Relaxed surfaces of Ag4AuZn4 (I4/mmm)

Miller indices refer to the conventional cell with roughly a = 9.1 Å, c = 3.6 Å. A slab's termination, or an adsorbate's site, needn't be the most stable one. Unless it was free, the lattice is the bulk crystal's, which may come from another functional.

A (301) slab (16 Ag, 4 Au and 16 Zn atoms), relaxed in RPBE:
36
Lattice="8.4921 0 0 3.5252 7.7259 0 0 0 21.5507" pbc="T T F"
Zn 7.672 2.936 7.075
Zn 5.855 5.761 7.075
Ag 0.833 0.535 7.153
Zn 3.631 0.472 7.199
Ag 6.372 0.534 7.206
Au 4.718 3.033 7.184
Zn 1.936 3.108 7.199
Ag 3.131 5.576 7.206
Ag 8.618 5.541 7.315
Ag 6.398 4.113 9.353
Zn 8.088 1.518 9.514
Zn 4.738 6.728 9.514
Au 2.377 1.528 9.606
Zn 5.198 1.546 9.564
Zn 3.564 4.087 9.564
Ag 10.434 6.708 9.619
Ag 9.267 4.055 9.791
Ag 7.535 6.747 9.791
Ag 6.832 2.489 11.76
Ag 5.101 5.182 11.76
Ag 3.934 2.529 11.932
Au 11.99 7.709 11.945
Zn 9.629 2.509 12.036
Zn 10.803 5.149 11.987
Zn 6.279 7.719 12.036
Zn 9.169 7.691 11.987
Ag 7.97 5.124 12.198
Ag 5.749 3.696 14.236
Ag 4.47 0.977 14.345
Ag 2.744 3.661 14.345
Ag 1.517 0.976 14.398
Zn 7.211 1.039 14.352
Zn 3.939 6.129 14.352
Au 9.65 6.204 14.366
Zn 8.512 3.476 14.476
Zn 6.696 6.301 14.476

A (301) slab with H added as an adsorbate (16 Ag, 4 Au, 1 H and 16 Zn atoms), relaxed in RPBE with the first 18 atoms held:
37
Lattice="8.4921 0 0 3.5252 7.7259 0 0 0 21.5507" pbc="T T F"
Zn 7.672 2.936 5.825
Zn 5.855 5.761 5.825
Ag 0.833 0.535 5.903
Zn 3.631 0.472 5.949
Au 4.718 3.033 5.934
Zn 1.936 3.108 5.949
Ag 6.372 0.534 5.956
Ag 3.131 5.576 5.956
Ag 8.618 5.541 6.065
Ag 6.398 4.113 8.103
Zn 5.198 1.546 8.314
Zn 8.088 1.518 8.264
Zn 3.564 4.087 8.314
Zn 4.738 6.728 8.264
Au 2.377 1.528 8.356
Ag 10.434 6.708 8.369
Ag 9.267 4.055 8.541
Ag 7.535 6.747 8.541
Ag 6.869 2.491 10.502
Ag 5.133 5.205 10.486
Au 0.042 0.008 10.642
Ag 3.975 2.563 10.63
Zn 1.183 2.535 10.722
Zn 10.843 5.194 10.661
Zn 9.217 7.689 10.654
Zn 2.803 0.019 10.798
Ag 7.997 5.127 10.922
Ag 4.489 1.015 13.022
Ag 5.83 3.635 12.955
Ag 2.771 3.727 12.978
Zn 3.775 6.338 13.038
Ag 1.546 1.097 13.087
Zn 7.248 1.059 13.096
Zn 6.776 6.347 13.141
Au 9.564 6.194 13.17
Zn 8.567 3.512 13.252
H 5.279 5.524 13.763

A (301) slab with H added as an adsorbate (16 Ag, 4 Au, 1 H and 16 Zn atoms), relaxed in RPBE with the first 18 atoms held:
37
Lattice="8.4921 0 0 3.5252 7.7259 0 0 0 21.5507" pbc="T T F"
Zn 7.672 2.936 5.825
Zn 5.855 5.761 5.825
Ag 0.833 0.535 5.903
Zn 3.631 0.472 5.949
Au 4.718 3.033 5.934
Zn 1.936 3.108 5.949
Ag 6.372 0.534 5.956
Ag 3.131 5.576 5.956
Ag 8.618 5.541 6.065
Ag 6.398 4.113 8.103
Zn 5.198 1.546 8.314
Zn 8.088 1.518 8.264
Zn 3.564 4.087 8.314
Zn 4.738 6.728 8.264
Au 2.377 1.528 8.356
Ag 10.434 6.708 8.369
Ag 9.267 4.055 8.541
Ag 7.535 6.747 8.541
Ag 6.872 2.505 10.459
Au 0.03 0.024 10.648
Ag 3.974 2.602 10.611
Ag 5.181 5.25 10.564
Zn 9.218 7.705 10.643
Zn 2.784 0.07 10.74
Zn 2.384 5.192 10.658
Zn 1.179 2.543 10.81
Ag 8.059 5.12 10.933
Ag 5.813 3.641 12.936
Ag 4.486 1.013 12.954
Zn 7.23 1.098 13.012
Ag 2.798 3.719 13.028
Zn 3.892 6.204 13.001
Ag 1.51 1.108 13.186
Zn 6.875 6.203 13.159
Au 9.655 6.249 13.172
Zn 8.567 3.552 13.337
H 5.342 6.988 13.883

A (301) slab with H added as an adsorbate (16 Ag, 4 Au, 1 H and 16 Zn atoms), relaxed in RPBE with the first 18 atoms held:
37
Lattice="8.4921 0 0 3.5252 7.7259 0 0 0 21.5507" pbc="T T F"
Zn 7.672 2.936 5.825
Zn 5.855 5.761 5.825
Ag 0.833 0.535 5.903
Zn 3.631 0.472 5.949
Au 4.718 3.033 5.934
Zn 1.936 3.108 5.949
Ag 6.372 0.534 5.956
Ag 3.131 5.576 5.956
Ag 8.618 5.541 6.065
Ag 6.398 4.113 8.103
Zn 5.198 1.546 8.314
Zn 8.088 1.518 8.264
Zn 3.564 4.087 8.314
Zn 4.738 6.728 8.264
Au 2.377 1.528 8.356
Ag 10.434 6.708 8.369
Ag 9.267 4.055 8.541
Ag 7.535 6.747 8.541
Ag 6.86 2.585 10.526
Zn 2.443 5.142 10.626
Ag 5.215 5.163 10.552
Au 3.563 7.715 10.645
Zn 5.709 0.051 10.692
Zn 1.15 2.504 10.718
Ag 3.935 2.541 10.678
Zn 6.315 7.723 10.739
Ag 8.177 5.239 10.967
Zn 7.905 1.461 12.992
Zn 4.781 6.579 12.973
Ag 2.222 1.436 13.111
Ag 5.202 1.495 13.083
Ag 3.521 4.098 13.088
Ag 6.472 4.133 13.092
Au 10.082 6.544 13.074
Zn 9.236 3.834 13.184
Zn 7.416 6.818 13.275
H 3.155 5.967 13.824

A (301) slab with H added as an adsorbate (16 Ag, 4 Au, 1 H and 16 Zn atoms), relaxed in RPBE with the first 18 atoms held:
37
Lattice="8.4921 0 0 3.5252 7.7259 0 0 0 21.5507" pbc="T T F"
Zn 7.672 2.936 5.825
Zn 5.855 5.761 5.825
Ag 0.833 0.535 5.903
Zn 3.631 0.472 5.949
Au 4.718 3.033 5.934
Zn 1.936 3.108 5.949
Ag 6.372 0.534 5.956
Ag 3.131 5.576 5.956
Ag 8.618 5.541 6.065
Ag 6.398 4.113 8.103
Zn 5.198 1.546 8.314
Zn 8.088 1.518 8.264
Zn 3.564 4.087 8.314
Zn 4.738 6.728 8.264
Au 2.377 1.528 8.356
Ag 10.434 6.708 8.369
Ag 9.267 4.055 8.541
Ag 7.535 6.747 8.541
Au 0.078 0.05 10.566
Zn 5.754 0.086 10.647
Ag 3.978 2.557 10.605
Ag 6.908 2.625 10.587
Zn 2.467 5.199 10.647
Ag 5.256 5.195 10.587
Zn 2.815 0.029 10.746
Zn 1.195 2.549 10.746
Ag 8.226 5.288 11.006
Ag 5.216 1.521 13.014
Zn 7.944 1.515 13.005
Ag 3.549 4.113 13.014
Zn 4.676 6.598 13.005
Ag 2.258 1.452 13.101
Ag 6.48 4.166 13.146
Au 10.108 6.499 13.073
Zn 9.3 3.876 13.251
Zn 7.387 6.852 13.251
H 11.464 7.37 13.846

A (301) slab (16 Ag, 4 Au and 16 Zn atoms), relaxed in RPBE with the first 18 atoms held:
36
Lattice="8.4921 0 0 3.5252 7.7259 0 0 0 21.5507" pbc="T T F"
Zn 7.672 2.936 5.825
Zn 5.855 5.761 5.825
Ag 0.833 0.535 5.903
Zn 3.631 0.472 5.949
Au 4.718 3.033 5.934
Zn 1.936 3.108 5.949
Ag 6.372 0.534 5.956
Ag 3.131 5.576 5.956
Ag 8.618 5.541 6.065
Ag 6.398 4.113 8.103
Zn 5.198 1.546 8.314
Zn 8.088 1.518 8.264
Zn 3.564 4.087 8.314
Zn 4.738 6.728 8.264
Au 2.377 1.528 8.356
Ag 10.434 6.708 8.369
Ag 9.267 4.055 8.541
Ag 7.535 6.747 8.541
Au 0.04 0.026 10.594
Zn 5.69 0.088 10.628
Ag 3.964 2.547 10.636
Ag 6.891 2.609 10.56
Zn 2.442 5.141 10.629
Ag 5.233 5.185 10.56
Zn 2.786 0.024 10.744
Zn 1.179 2.525 10.743
Ag 8.173 5.255 10.958
Au 10.255 6.593 12.937
Ag 5.272 1.527 13.045
Zn 7.99 1.49 13.028
Ag 3.578 4.16 13.045
Zn 4.672 6.648 13.029
Ag 2.294 1.473 13.126
Ag 6.521 4.193 13.131
Zn 9.331 3.939 13.21
Zn 7.458 6.854 13.211

A (301) slab with OH added as an adsorbate (16 Ag, 4 Au, 1 H, 1 O and 16 Zn atoms), relaxed in RPBE with the first 18 atoms held:
38
Lattice="8.4921 0 0 3.5252 7.7259 0 0 0 21.5507" pbc="T T F"
Zn 7.672 2.936 5.825
Zn 5.855 5.761 5.825
Ag 0.833 0.535 5.903
Zn 3.631 0.472 5.949
Au 4.718 3.033 5.934
Zn 1.936 3.108 5.949
Ag 6.372 0.534 5.956
Ag 3.131 5.576 5.956
Ag 8.618 5.541 6.065
Ag 6.398 4.113 8.103
Zn 5.198 1.546 8.314
Zn 8.088 1.518 8.264
Zn 3.564 4.087 8.314
Zn 4.738 6.728 8.264
Au 2.377 1.528 8.356
Ag 10.434 6.708 8.369
Ag 9.267 4.055 8.541
Ag 7.535 6.747 8.541
Ag 6.906 2.509 10.441
Ag 3.998 2.548 10.612
Ag 5.147 5.213 10.587
Zn 9.22 7.718 10.621
Au 0.033 0.004 10.687
Zn 1.198 2.552 10.726
Zn 10.835 5.182 10.653
Zn 2.787 0.012 10.794
Ag 8.028 5.166 10.936
Ag 4.434 0.909 12.944
Ag 5.794 3.506 12.899
Zn 7.185 1.043 13.041
Ag 2.811 3.692 13.003
Zn 3.82 6.158 12.997
Ag 1.453 1.235 13.072
Au 9.695 6.229 13.231
Zn 8.55 3.574 13.348
Zn 7.092 5.948 13.435
O 5.377 6.637 14.263
H 5.214 6.431 15.2

A (301) slab with OH added as an adsorbate (16 Ag, 4 Au, 1 H, 1 O and 16 Zn atoms), relaxed in RPBE with the first 18 atoms held:
38
Lattice="8.4921 0 0 3.5252 7.7259 0 0 0 21.5507" pbc="T T F"
Zn 7.672 2.936 5.825
Zn 5.855 5.761 5.825
Ag 0.833 0.535 5.903
Zn 3.631 0.472 5.949
Au 4.718 3.033 5.934
Zn 1.936 3.108 5.949
Ag 6.372 0.534 5.956
Ag 3.131 5.576 5.956
Ag 8.618 5.541 6.065
Ag 6.398 4.113 8.103
Zn 5.198 1.546 8.314
Zn 8.088 1.518 8.264
Zn 3.564 4.087 8.314
Zn 4.738 6.728 8.264
Au 2.377 1.528 8.356
Ag 10.434 6.708 8.369
Ag 9.267 4.055 8.541
Ag 7.535 6.747 8.541
Zn 5.618 0.058 10.59
Ag 3.92 2.52 10.597
Ag 6.838 2.547 10.614
Zn 2.385 5.087 10.59
Ag 5.156 5.164 10.614
Zn 9.595 2.44 10.703
Zn 6.203 7.716 10.703
Au 11.966 7.693 10.838
Ag 8.053 5.177 10.876
Au 10.003 6.431 12.788
Ag 2.383 1.532 12.994
Ag 5.263 1.499 13.014
Ag 3.548 4.166 13.014
Zn 7.929 1.662 13.227
Zn 9.302 3.919 13.227
Ag 6.488 4.171 13.243
Zn 4.803 6.523 13.227
Zn 7.426 6.836 13.227
O 0.286 0.184 14.369
H 0.61 0.392 15.261
